Relaxed structures from a DFT study of these cases:
- an O vacancy with added N near the interface of amorphous Al2O3 on amorphous InGaZnO4
- an O vacancy near the interface of amorphous Al2O3 on amorphous InGaZnO4

They can include metastable forms and reference structures, such as a clean host or a free molecule. Learned potentials proposed many of the starting structures, and made any amorphous part.

A periodic cell (Al52Ga20In20NO157Zn20, charge +1, net moment 2 μB), relaxed in r2SCAN:
270
Lattice="11 0 0 0 11 0 0 0 25.6374" pbc="T T T"
O 7.572 9.496 0.232
Ga 8.291 3.765 0.321
O 0.276 9.935 0.254
In 2.57 3.966 0.503
Zn 6.943 0.266 0.69
Zn 3.549 0.555 0.691
O 5.699 7.198 0.653
Ga 5.691 5.315 1.077
O 8.969 5.342 1.088
In 3.577 7.529 1.085
O 1.392 7.737 1.141
In 9.41 9.108 1.062
O 5.855 3.245 1.178
In 10.948 6.161 1.171
O 3.838 5.4 1.33
O 3.084 2.218 1.647
O 9.076 2.676 1.616
Zn 10.979 2.912 1.649
O 3.342 9.83 1.607
O 0.407 0.991 1.756
Zn 1.466 9.658 1.851
O 0.925 4.49 2.183
O 5.823 0.301 2.359
O 9.636 7.556 2.538
O 8.791 10.618 2.476
Ga 5.791 2.132 2.574
O 6.396 5.577 2.864
Zn 8.443 5.829 2.941
Ga 10.364 0.323 3.099
O 4.303 7.721 3.092
Ga 2.837 2.039 3.441
Zn 8.846 2.894 3.515
O 0.392 9.743 3.499
In 4.275 9.902 3.498
O 1.047 6.736 3.707
O 7.149 2.114 3.831
O 4.589 2.706 3.887
Zn 4.978 4.718 3.955
Ga 1.33 4.895 3.97
Ga 10.725 7.995 3.974
In 7.38 10.942 4.141
O 2.907 0.382 4.182
O 9.35 4.573 4.254
Zn 2.869 7.141 4.262
In 6.034 7.348 4.293
O 1.629 3.03 4.362
O 10.099 1.484 4.502
O 6.024 9.414 4.484
O 3.199 5.212 4.561
O 7.929 6.932 5.004
Zn 1.592 10.193 5.03
O 2.953 8.847 5.131
Ga 5.72 2.446 5.487
O 6.159 4.261 5.524
O 8.765 10.091 5.5
Zn 0.111 2.974 5.641
O 10.657 8.149 5.774
O 0.839 4.929 5.901
In 8.265 5.027 5.945
O 6.604 0.929 5.954
O 5.05 6.84 6.12
In 2.79 4.076 6.367
In 9.784 0.555 6.515
O 4.133 2.359 6.567
In 8.671 8.268 6.601
Zn 0.281 6.558 6.733
O 0.844 10.767 6.731
In 3.864 8.296 6.935
O 9.722 2.647 7.029
Zn 2.734 0.941 7.056
O 1.499 2.556 7.161
Zn 5.632 5.399 7.341
O 4.145 10.4 7.305
O 9.389 6.325 7.383
O 1.737 7.693 7.623
In 6.345 10.83 7.657
O 7.411 4.451 7.776
O 7.023 8.828 7.794
Ga 0.812 9.313 7.9
O 3.98 4.531 8.053
O 8.429 0.424 8.169
In 8.052 2.573 8.453
Ga 4.382 2.718 8.522
O 6.041 1.884 8.608
O 10.113 9.049 8.602
In 0.238 3.081 8.749
Zn 8.482 5.57 8.997
O 3.31 1.185 9.08
O 4.176 8.32 9.053
O 5.939 6.123 9.247
Ga 3.854 10.222 9.202
O 10.968 1.117 9.424
O 1.945 9.781 9.36
O 9.441 3.876 9.598
Zn 2.238 7.609 9.591
In 6.289 8.164 9.64
O 5.662 10.395 9.834
In 9.346 0.022 10.045
Zn 1.651 0.573 10.082
O 1.647 3.874 10.062
Ga 9.978 7.918 10.107
O 8.3 7.095 10.23
Ga 4.678 5.283 10.266
O 4.54 3.415 10.374
O 0.469 6.922 10.398
Zn 6.053 1.313 10.514
O 7.994 1.626 10.524
O 3.18 6.369 10.751
Ga 2.904 3.014 11.197
O 9.723 9.381 11.282
In 9.114 3.012 11.572
In 1.21 5.315 11.604
O 2.328 1.357 11.692
O 3.391 9.307 11.819
O 5.422 5.883 11.989
Zn 7.487 6.339 11.961
Ga 4.223 7.464 11.964
O 5.902 8.443 11.978
N 10.36 0.973 12.105
O 5.265 1.179 12.235
O 10.937 3.486 12.316
Zn 5.015 10.294 12.307
O 8.17 4.628 12.433
O 2.801 4.186 12.598
Ga 1.077 1.184 13.004
Ga 9.792 8.926 13.068
O 8.301 7.778 13.243
Ga 2.306 9.061 13.32
Zn 4.404 4.816 13.403
O 0.531 8.248 13.396
O 3.245 7.305 13.489
O 0.434 5.548 13.571
Ga 6.034 1.936 13.674
O 7.925 2.099 13.672
Ga 6.678 8.449 13.789
O 1.578 10.693 13.919
O 5.951 3.748 13.958
Al 0.018 3.911 14.101
Al 7.77 4.066 14.054
O 6.263 10.204 14.087
O 0.72 2.272 14.401
O 9.552 10.062 14.511
Al 0.607 6.92 14.591
O 9.392 3.726 14.902
In 9.3 1.149 14.991
O 7.465 5.582 15.029
O 3.115 9.176 15.114
O 5.733 7.601 15.232
O 4.146 5.654 15.315
Al 3.633 7.46 15.311
O 5.376 1.454 15.383
O 10.184 7.249 15.565
O 1.953 6.704 15.663
Al 1.973 10.392 15.684
Al 6.183 10.912 15.704
O 3.06 3.353 15.778
Al 5.836 5.717 15.836
O 0.668 4.218 15.967
Al 9.833 9.007 15.966
Al 1.393 2.479 16.105
Al 2.459 5.009 16.052
Al 8.622 6.513 16.058
O 7.828 0.29 16.287
O 2.246 0.975 16.314
O 8.189 8.301 16.312
Al 4.603 2.753 16.404
O 0.44 9.677 16.381
O 10.523 1.873 16.608
Al 9.805 3.588 16.727
O 5.748 4.112 16.765
O 5.509 9.736 16.81
Al 6.531 8.24 16.944
O 8.932 5.153 17.189
O 8.066 2.798 17.267
O 3.936 7.62 17.285
O 6.696 6.411 17.354
Al 7.278 4.325 17.634
O 2.71 10.135 17.679
Al 7.877 1.15 17.846
O 2.493 5.19 17.824
O 4.288 1.939 17.925
Al 4.165 9.27 17.853
O 1.542 2.594 18.056
Al 0.956 9.581 18.105
Al 2.626 1.044 18.157
Al 2.716 6.847 18.346
O 10.323 3.534 18.526
O 1.368 7.937 18.549
O 10.202 9.107 18.635
O 6.454 0.522 18.662
Al 10.875 1.792 18.657
Al 1.167 4.3 18.695
O 6.76 8.507 18.718
O 0.877 0.221 18.833
O 9.307 0.824 18.811
O 0.131 5.75 18.924
Al 7.212 6.796 19.165
O 7.474 4.747 19.338
Al 9.463 5.059 19.253
O 8.949 6.838 19.34
Al 10.702 7.446 19.304
Al 5.097 1.511 19.485
O 4.539 9.326 19.633
Al 9.464 10.306 19.703
Al 6.364 9.96 19.815
O 3.331 0.877 19.886
O 3.447 6.724 19.954
O 5.94 6.387 20.339
O 1.895 4.239 20.371
O 0.452 1.935 20.451
O 5.986 2.799 20.456
O 7.971 10.184 20.538
Al 0.967 0.214 20.735
Al 6.147 4.623 20.799
Al 4.833 7.756 20.753
O 5.547 0.347 20.893
O 2.048 9.764 20.855
O 9.771 4.715 20.973
O 0.105 7.482 21.031
Al 3.746 10.461 20.965
Al 2.951 5.479 21.093
O 10.433 10.402 21.12
Al 1.3 2.998 21.507
O 6.194 8.77 21.462
O 4.385 4.577 21.647
Al 6.592 1.654 21.832
Al 1.654 8.187 21.797
Al 0.059 5.789 21.85
O 3.607 8.263 22.01
O 1.83 6.293 22.183
Al 7.576 9.614 22.164
O 8.257 2.346 22.262
O 7.183 4.868 22.306
Al 8.86 4.198 22.411
O 1.001 0.499 22.547
O 2.702 2.463 22.514
O 0.45 3.993 22.657
O 3.858 10.933 22.776
Al 4.147 3.379 22.933
Al 10.603 10.265 22.901
O 6.973 0.107 23.02
O 9.055 9.089 23.01
O 5.608 2.403 23.137
O 9.786 5.948 23.12
Al 2.471 0.866 23.327
O 0.766 8.883 23.293
O 5.02 6.452 23.588
Al 4.144 7.924 23.641
Al 6.574 5.775 23.714
Al 9.277 7.475 23.783
Al 5.34 10.842 23.76
Al 8.704 1.736 23.885
O 9.998 0.548 24.206
O 9.311 3.551 24.212
O 7.574 7.18 24.2
Al 0.095 3.958 24.349
O 5.362 9.134 24.256
O 4.062 3.495 24.698
O 2.83 8.066 24.774
O 2.144 0.551 24.985
Al 5.713 2.659 25.031
Al 1.046 8.416 25.028
O 6.691 4.621 25.097
O 5.193 0.826 25.245
O 7.5 1.964 25.191
O 0.997 5.174 25.223
O 10.267 7.685 25.244
Al 6.56 8.238 25.212
O 0.583 2.599 25.359
Al 0.442 0.767 25.523

A periodic cell (Al52Ga20In20NO157Zn20, charge +4, net moment 1 μB), relaxed in r2SCAN:
270
Lattice="11 0 0 0 11 0 0 0 25.6374" pbc="T T T"
Ga 8.257 3.738 0.087
O 7.574 9.475 0.215
O 0.284 9.923 0.223
In 2.598 3.989 0.472
O 5.699 7.189 0.601
Zn 3.508 0.585 0.703
Zn 6.866 0.17 0.763
Ga 5.693 5.316 1.05
In 9.419 9.123 1.027
O 5.813 3.248 1.148
O 9.002 5.229 1.118
In 3.609 7.558 1.063
O 1.436 7.751 1.137
In 0.022 6.176 1.224
O 3.846 5.412 1.341
Zn 0.084 2.915 1.597
O 9.124 3.032 1.61
O 3.327 9.865 1.62
O 0.269 0.999 1.687
O 3.003 2.245 1.661
Zn 1.454 9.672 1.826
O 0.929 4.495 2.227
O 5.766 0.323 2.406
O 8.722 10.662 2.415
O 9.619 7.547 2.504
Ga 5.789 2.169 2.563
O 6.398 5.608 2.827
Zn 8.412 5.88 2.959
Ga 10.304 0.321 3.075
O 4.305 7.761 3.075
Ga 2.824 2.091 3.467
O 0.348 9.765 3.465
In 4.231 9.947 3.515
Zn 8.875 2.946 3.556
O 7.193 2.135 3.749
O 1.004 6.756 3.679
O 4.587 2.747 3.875
Zn 4.933 4.782 3.89
Ga 1.311 4.922 4.004
Ga 10.69 8.018 3.957
In 7.322 10.985 4.114
O 2.879 0.439 4.214
O 9.362 4.639 4.246
Zn 2.832 7.18 4.196
In 6.013 7.404 4.267
O 10.107 1.534 4.449
O 1.647 3.069 4.449
O 3.18 5.267 4.575
O 5.963 9.475 4.561
O 7.918 6.984 4.936
Zn 1.546 10.239 4.999
O 2.894 8.879 5.082
O 8.746 10.124 5.409
Ga 5.67 2.534 5.486
O 6.127 4.336 5.463
Zn 0.15 3.036 5.72
O 10.627 8.203 5.759
O 0.829 4.995 5.928
In 8.24 5.091 5.904
O 6.634 1.067 5.954
O 5.048 6.895 6.097
In 9.767 0.593 6.405
In 2.781 4.174 6.415
In 8.631 8.31 6.53
O 4.115 2.443 6.597
Zn 0.234 6.615 6.736
O 0.824 10.841 6.715
In 3.84 8.352 6.864
O 9.755 2.661 7.036
Zn 2.691 1.023 7.054
O 4.119 10.465 7.245
O 1.508 2.674 7.296
Zn 5.618 5.441 7.271
O 9.326 6.379 7.365
O 1.712 7.756 7.584
In 6.307 10.854 7.571
O 7.374 4.444 7.694
O 7.033 8.881 7.753
Ga 0.809 9.373 7.869
O 8.415 0.451 8.056
O 3.999 4.6 8.114
In 8.005 2.557 8.304
Ga 4.375 2.742 8.547
O 10.119 9.11 8.621
O 6.032 1.901 8.654
In 0.159 3.086 8.851
Zn 8.339 5.628 8.948
O 4.176 8.353 8.976
O 3.296 1.212 9.091
Ga 3.845 10.265 9.136
O 6.025 6.158 9.195
O 1.95 9.829 9.336
Zn 2.275 7.703 9.53
O 10.942 1.155 9.588
O 9.256 3.846 9.601
In 6.289 8.216 9.591
O 5.651 10.381 9.752
In 9.36 10.9 9.852
Zn 1.65 0.589 10.121
Ga 10.011 7.943 10.122
Ga 4.71 5.317 10.163
O 8.332 7.14 10.221
O 1.424 3.89 10.321
O 4.491 3.462 10.377
O 0.544 7.012 10.38
Zn 6.037 1.185 10.506
O 7.996 1.366 10.569
O 3.245 6.442 10.681
Ga 2.881 3.089 11.23
O 9.808 9.431 11.291
In 8.569 3.073 11.446
In 1.444 5.586 11.637
O 2.38 1.391 11.72
O 5.476 5.9 11.907
Zn 7.491 6.41 11.937
Ga 4.293 7.496 11.936
O 3.393 9.312 11.865
O 5.935 8.479 11.962
O 5.247 1.185 12.239
O 10.46 2.484 12.275
Zn 5.005 10.296 12.398
O 8.261 4.724 12.499
O 2.842 4.28 12.616
N 10.479 1.291 12.661
Ga 9.817 8.891 13.048
O 8.313 7.774 13.218
Ga 1.519 1.171 13.261
O 0.552 8.124 13.349
Ga 2.31 8.96 13.339
Zn 4.47 4.896 13.384
O 3.288 7.212 13.435
O 0.329 5.403 13.455
O 7.883 2.131 13.639
Ga 5.995 1.966 13.682
Ga 6.706 8.443 13.803
O 5.974 3.784 13.921
O 1.536 10.579 13.994
Al 7.794 4.075 14.093
O 6.252 10.193 14.087
O 1.079 2.524 14.318
Al 0.076 3.958 14.387
Al 0.572 6.794 14.543
O 9.583 9.968 14.519
In 9.245 1.039 14.916
O 9.415 3.694 14.916
O 7.491 5.561 15.059
O 3.14 9.102 15.089
O 5.763 7.581 15.227
O 4.194 5.626 15.34
Al 3.665 7.402 15.302
O 5.366 1.448 15.38
O 1.966 6.612 15.554
O 10.187 7.14 15.551
Al 6.153 10.893 15.705
Al 2.013 10.281 15.781
O 3.103 3.332 15.861
Al 5.874 5.693 15.874
Al 9.877 8.914 15.964
Al 1.452 2.46 16.149
O 0.702 4.23 16.065
Al 2.538 4.991 16.09
Al 8.624 6.455 16.135
O 7.807 0.242 16.261
O 2.259 0.919 16.287
O 8.236 8.258 16.338
O 10.555 1.835 16.423
O 0.468 9.571 16.413
Al 4.629 2.718 16.461
Al 9.743 3.46 16.775
O 5.775 4.076 16.79
O 5.513 9.7 16.811
Al 6.576 8.233 16.955
O 8.921 5.054 17.217
O 8.062 2.706 17.269
O 3.938 7.574 17.28
O 6.734 6.401 17.363
Al 7.289 4.233 17.678
O 2.721 10.064 17.651
Al 7.886 1.056 17.847
O 4.29 1.861 17.945
O 2.529 5.166 17.851
Al 4.191 9.215 17.873
O 1.542 2.53 18.063
Al 2.636 0.969 18.175
Al 0.96 9.504 18.151
Al 2.764 6.808 18.394
O 10.309 3.425 18.535
O 1.389 7.858 18.563
O 6.463 0.461 18.681
Al 10.907 1.73 18.743
Al 1.189 4.259 18.686
O 6.802 8.489 18.727
O 10.225 9.034 18.663
O 0.911 0.17 18.84
O 9.349 0.741 18.768
O 0.12 5.663 18.91
Al 7.237 6.774 19.169
Al 9.464 4.98 19.282
O 8.965 6.767 19.338
Al 10.716 7.363 19.307
O 7.484 4.671 19.363
Al 5.086 1.425 19.507
O 4.571 9.272 19.642
Al 9.479 10.238 19.708
Al 6.388 9.917 19.843
O 3.36 0.758 19.902
O 3.494 6.689 19.991
O 5.975 6.351 20.337
O 5.955 2.763 20.43
O 1.922 4.202 20.36
O 0.48 1.88 20.488
O 7.995 10.164 20.559
Al 0.984 0.156 20.761
Al 6.15 4.587 20.784
Al 4.878 7.707 20.784
O 2.015 9.683 20.823
O 5.601 0.299 20.946
O 9.782 4.638 21.003
O 0.119 7.404 21.023
Al 3.725 10.315 21.015
Al 2.978 5.433 21.107
O 10.441 10.364 21.122
Al 1.329 2.976 21.511
O 6.237 8.733 21.476
O 4.409 4.527 21.654
Al 6.575 1.656 21.765
Al 1.646 8.127 21.787
Al 0.091 5.736 21.872
O 3.644 8.345 21.981
O 8.23 2.269 22.236
O 1.884 6.283 22.188
Al 7.62 9.563 22.174
O 7.183 4.803 22.291
Al 8.832 4.074 22.394
O 2.719 2.402 22.491
O 1.02 0.41 22.568
O 0.538 4.001 22.662
O 3.869 10.902 22.796
Al 4.157 3.313 22.912
Al 10.619 10.196 22.895
O 9.084 9.039 23.015
O 7.106 0.096 23.112
O 5.597 2.288 23.14
O 9.878 5.944 23.151
Al 2.479 0.831 23.335
O 0.765 8.808 23.288
O 5.054 6.505 23.478
Al 4.169 7.97 23.614
Al 6.582 5.777 23.654
Al 8.474 1.373 23.782
Al 9.325 7.439 23.794
Al 5.367 10.873 23.756
O 9.297 3.613 24.147
O 9.951 0.459 24.171
O 7.611 7.142 24.193
O 5.408 9.155 24.224
Al 0.067 3.991 24.325
O 4.07 3.469 24.672
O 2.863 8.082 24.76
O 2.127 0.571 24.996
Al 5.685 2.614 25.04
Al 1.07 8.393 25.021
O 6.67 4.634 25.059
O 7.51 1.95 25.197
Al 6.581 8.219 25.166
O 5.198 0.8 25.281
O 0.521 2.591 25.305
O 1.001 5.159 25.258
O 10.276 7.647 25.29
Al 0.392 0.764 25.457

A periodic cell (Al52Ga20In20NO157Zn20, charge +2, net moment 1 μB), relaxed in r2SCAN:
270
Lattice="11 0 0 0 11 0 0 0 25.6374" pbc="T T T"
O 7.57 9.49 0.227
O 0.282 9.932 0.245
Ga 8.305 3.763 0.302
In 2.583 3.965 0.489
O 5.696 7.191 0.637
Zn 6.972 0.267 0.709
Zn 3.553 0.562 0.692
In 9.412 9.113 1.036
Ga 5.698 5.31 1.054
O 8.982 5.342 1.074
In 3.583 7.527 1.075
O 1.403 7.738 1.149
O 5.851 3.25 1.165
In 10.958 6.163 1.175
O 3.845 5.391 1.348
O 9.089 2.679 1.605
Zn 10.991 2.921 1.632
O 3.328 9.847 1.616
O 0.415 0.995 1.744
O 3.087 2.227 1.656
Zn 1.454 9.666 1.847
O 0.928 4.491 2.2
O 5.81 0.314 2.374
O 8.754 10.656 2.425
O 9.619 7.579 2.527
Ga 5.755 2.151 2.562
O 6.392 5.595 2.844
Zn 8.434 5.851 2.905
Ga 10.327 0.352 3.056
O 4.288 7.738 3.083
Ga 2.812 2.068 3.446
Zn 8.828 2.929 3.487
O 0.355 9.773 3.486
In 4.245 9.927 3.501
O 1 6.751 3.719
O 7.125 2.156 3.811
O 4.565 2.742 3.881
Zn 4.927 4.76 3.896
Ga 1.302 4.911 3.984
Ga 10.694 8.029 3.968
In 7.333 10.974 4.097
O 2.904 0.426 4.215
O 9.347 4.599 4.237
Zn 2.829 7.167 4.222
In 6.021 7.374 4.25
O 1.63 3.05 4.415
O 10.089 1.522 4.466
O 5.983 9.446 4.518
O 3.171 5.248 4.572
O 7.917 6.964 4.955
Zn 1.56 10.243 5
O 2.904 8.876 5.091
O 8.73 10.1 5.419
Ga 5.706 2.507 5.459
O 6.12 4.326 5.483
Zn 0.119 3.015 5.687
O 10.631 8.198 5.779
O 0.82 4.96 5.918
In 8.235 5.064 5.898
O 6.625 1.015 5.954
O 5.051 6.882 6.09
In 9.75 0.578 6.402
In 2.778 4.13 6.392
In 8.624 8.286 6.535
O 4.138 2.42 6.587
Zn 0.237 6.587 6.719
O 0.812 10.827 6.711
In 3.852 8.337 6.868
Zn 2.714 1.004 7.033
O 9.754 2.644 7.057
O 4.127 10.447 7.24
O 1.502 2.63 7.259
Zn 5.615 5.42 7.275
O 9.337 6.356 7.365
O 1.718 7.731 7.573
In 6.317 10.846 7.593
O 7.389 4.429 7.709
O 7.031 8.865 7.766
Ga 0.799 9.343 7.837
O 8.42 0.441 8.068
O 3.984 4.58 8.092
In 8.024 2.553 8.369
Ga 4.382 2.733 8.538
O 10.114 9.104 8.613
O 6.041 1.896 8.663
In 0.173 3.07 8.83
Zn 8.372 5.6 8.956
O 4.172 8.354 8.984
O 3.297 1.198 9.069
Ga 3.844 10.264 9.13
O 5.992 6.148 9.188
O 1.94 9.818 9.309
Zn 2.261 7.701 9.523
O 9.292 3.844 9.63
In 6.283 8.201 9.601
O 10.927 1.178 9.664
O 5.652 10.385 9.753
In 9.362 10.892 9.861
Zn 1.651 0.576 10.106
Ga 9.995 7.934 10.108
Ga 4.689 5.308 10.173
O 8.318 7.13 10.205
O 1.461 3.882 10.264
O 0.52 6.991 10.345
O 4.482 3.453 10.368
Zn 6.059 1.191 10.525
O 8.019 1.385 10.565
O 3.218 6.442 10.674
Ga 2.876 3.058 11.234
O 9.807 9.415 11.287
In 8.71 3.029 11.522
In 1.409 5.552 11.599
O 2.381 1.361 11.7
O 5.447 5.911 11.897
Zn 7.468 6.388 11.922
Ga 4.272 7.503 11.922
O 5.917 8.488 11.941
O 3.37 9.3 11.865
O 5.212 1.197 12.228
Zn 4.964 10.309 12.408
O 8.184 4.712 12.477
O 10.488 2.768 12.567
O 2.83 4.287 12.583
N 10.471 1.431 12.965
Ga 9.813 8.859 13.045
Ga 1.368 1.124 13.168
O 8.289 7.761 13.192
O 0.547 8.079 13.327
Zn 4.415 4.942 13.396
O 0.308 5.364 13.413
O 3.307 7.206 13.443
Ga 2.294 8.944 13.353
O 7.784 2.184 13.602
Ga 5.923 2.024 13.667
Ga 6.689 8.438 13.781
O 5.9 3.836 13.976
O 1.552 10.561 13.989
Al 7.758 4.067 14.08
O 6.227 10.185 14.069
Al 0.036 3.817 14.21
O 1.217 2.498 14.326
Al 0.547 6.73 14.515
O 9.573 9.938 14.499
In 9.252 1.075 14.831
O 9.387 3.664 14.912
O 7.492 5.555 15.062
O 3.14 9.093 15.1
O 5.77 7.577 15.221
Al 3.65 7.396 15.313
O 5.348 1.453 15.369
O 4.175 5.635 15.367
O 1.943 6.609 15.534
O 10.177 7.134 15.521
Al 6.158 10.906 15.681
Al 2.014 10.294 15.765
O 3.112 3.348 15.889
Al 5.869 5.676 15.864
Al 9.884 8.91 15.933
O 0.665 4.212 15.984
Al 1.464 2.456 16.127
Al 2.485 4.983 16.077
Al 8.624 6.456 16.124
O 7.817 0.277 16.208
O 2.279 0.918 16.308
O 8.248 8.259 16.346
O 0.468 9.571 16.407
O 10.58 1.833 16.452
Al 4.637 2.729 16.459
Al 9.801 3.492 16.729
O 5.788 4.076 16.802
O 5.522 9.707 16.795
Al 6.579 8.231 16.938
O 8.941 5.074 17.219
O 8.094 2.724 17.269
O 3.926 7.576 17.279
O 6.731 6.403 17.354
Al 7.312 4.237 17.669
O 2.725 10.063 17.658
Al 7.91 1.069 17.807
O 2.485 5.179 17.839
O 4.317 1.872 17.946
Al 4.196 9.219 17.859
O 1.562 2.547 18.057
Al 0.96 9.516 18.14
Al 2.649 0.988 18.167
Al 2.745 6.814 18.387
O 10.339 3.458 18.518
O 1.384 7.877 18.579
O 6.491 0.471 18.655
Al 10.914 1.738 18.677
Al 1.173 4.26 18.7
O 6.785 8.488 18.715
O 10.23 9.053 18.682
O 0.917 0.176 18.831
O 9.355 0.751 18.755
O 0.127 5.692 18.933
Al 7.227 6.772 19.163
Al 9.469 5.001 19.259
O 8.959 6.788 19.339
Al 10.709 7.389 19.326
O 7.49 4.688 19.356
Al 5.123 1.451 19.501
O 4.561 9.278 19.633
Al 9.483 10.265 19.713
Al 6.389 9.923 19.823
O 3.349 0.808 19.895
O 3.481 6.687 19.979
O 5.964 6.35 20.333
O 1.913 4.206 20.372
O 0.479 1.896 20.454
O 5.997 2.754 20.461
O 7.992 10.168 20.549
Al 0.995 0.177 20.743
Al 6.162 4.583 20.798
Al 4.865 7.716 20.77
O 2.048 9.713 20.846
O 5.572 0.297 20.897
O 9.787 4.669 20.982
O 0.109 7.433 21.05
Al 3.757 10.387 20.984
Al 2.97 5.44 21.106
O 10.449 10.389 21.126
Al 1.32 2.966 21.511
O 6.229 8.73 21.462
O 4.407 4.541 21.648
Al 6.61 1.617 21.834
Al 1.659 8.151 21.801
Al 0.079 5.747 21.862
O 3.632 8.276 22.004
O 1.857 6.27 22.19
Al 7.597 9.591 22.173
O 8.268 2.32 22.262
O 7.193 4.841 22.305
Al 8.861 4.164 22.411
O 2.722 2.433 22.51
O 1.025 0.466 22.55
O 0.488 3.976 22.661
O 3.876 10.909 22.782
Al 4.165 3.346 22.93
Al 10.619 10.244 22.904
O 6.996 0.085 23.03
O 9.076 9.069 23.017
O 5.62 2.362 23.141
O 9.807 5.913 23.134
Al 2.492 0.843 23.328
O 0.78 8.859 23.292
O 5.033 6.45 23.56
Al 4.157 7.922 23.637
Al 6.585 5.766 23.699
Al 9.296 7.449 23.781
Al 5.358 10.836 23.771
Al 8.71 1.712 23.885
O 10.014 0.537 24.204
O 9.323 3.529 24.206
O 7.588 7.168 24.193
Al 0.103 3.962 24.346
O 5.372 9.125 24.254
O 4.078 3.486 24.692
O 2.841 8.054 24.772
O 2.156 0.548 24.988
Al 5.726 2.642 25.028
Al 1.057 8.405 25.027
O 6.705 4.618 25.087
O 7.511 1.956 25.194
O 1.008 5.172 25.23
O 10.282 7.673 25.245
Al 6.57 8.227 25.201
O 5.207 0.815 25.261
O 0.6 2.601 25.353
Al 0.452 0.768 25.511
